Relaxed structures: Ti2Mo

In Ti2Mo, every Ti atom was replaced by Mn or Hf. Each began in the structure of Ti2Mo, and the atoms and the lattice relaxed within its symmetry.

Ti2Mo (C2/m), relaxed in r2SCAN:
{"group": "C2/m", "cell": {"a": 9.655, "b": 4.457, "c": 5.57, "beta": 125.17}, "sites": [["Mo", "4i", 0.1548, 0.5, 0.581], ["Ti", "4i", 0.024, 0, 0.271], ["Ti", "4i", 0.1746, 0.5, 0.1024]]}

Ti2Mo (C2/m), relaxed in PBEsol:
{"group": "C2/m", "cell": {"a": 9.551, "b": 4.409, "c": 5.524, "beta": 125.21}, "sites": [["Mo", "4i", 0.1565, 0.5, 0.7313], ["Ti", "4i", 0.0216, 0, 0.7739], ["Ti", "4i", 0.1746, 0.5, 0.247]]}

Mn2Mo (C2/m), spin-polarized, relaxed in PBEsol:
{"group": "C2/m", "cell": {"a": 8.731, "b": 4.117, "c": 5.022, "beta": 124.84}, "sites": [["Mn", "4i", 0.0011, 0, 0.2475], ["Mn", "4i", 0.1625, 0.5, 0.2377], ["Mo", "4i", 0.1713, 0.5, 0.7434]]}

Hf2Mo (C2/m), held on the lattice of Ti2Mo, relaxed in r2SCAN:
{"group": "C2/m", "cell": {"a": 9.657, "b": 4.457, "c": 5.57, "beta": 125.17}, "sites": [["Hf", "4i", 0.0239, 0, 0.2703], ["Hf", "4i", 0.175, 0.5, 0.0984], ["Mo", "4i", 0.1534, 0.5, 0.5805]]}

Hf2Mo (C2/m), held on the lattice of Ti2Mo, relaxed in PBEsol:
{"group": "C2/m", "cell": {"a": 9.551, "b": 4.409, "c": 5.524, "beta": 125.21}, "sites": [["Hf", "4i", 0.0207, 0, 0.7738], ["Hf", "4i", 0.1747, 0.5, 0.2515], ["Mo", "4i", 0.1551, 0.5, 0.7295]]}
